Relaxed structures: PtS2 on WSi2N4

In the stack, the two sheets are strained by up to about 3% to share a cell.

The stack (N16Pt3S6Si8W4), relaxed in r2SCAN+rVV10:
37
Lattice="5.951 0 0 -2.9755 5.1537 0 0 0 26.7853" pbc="T T F"
N 1.488 0.859 7.048
N 4.463 0.859 7.048
N 0 3.436 7.048
N 2.975 3.436 7.047
Si 0 1.718 7.511
Si 2.975 1.718 7.511
Si -1.488 4.295 7.511
Si 1.488 4.295 7.511
N 0 1.718 9.251
N 2.975 1.718 9.251
N -1.488 4.295 9.251
N 1.488 4.294 9.251
W 0 0 10.486
W 2.976 0 10.485
W -1.488 2.577 10.486
W 1.487 2.576 10.486
N -0.002 1.719 11.721
N 2.976 1.717 11.718
N -1.486 4.296 11.718
N 1.487 4.294 11.719
Si -0.002 1.719 13.461
Si 2.975 1.717 13.457
Si -1.486 4.296 13.458
Si 1.489 4.294 13.459
N 1.485 0.861 13.918
N 4.461 0.857 13.921
N 0.001 3.437 13.923
N 2.979 3.435 13.912
S 2.298 0.163 17.243
S -0.676 1.894 17.24
S 2.284 3.608 17.246
Pt 0.311 0.171 18.535
Pt 3.286 1.888 18.536
Pt 0.31 3.606 18.548
S 4.28 0.175 19.837
S 1.306 1.883 19.837
S -1.68 3.606 19.836
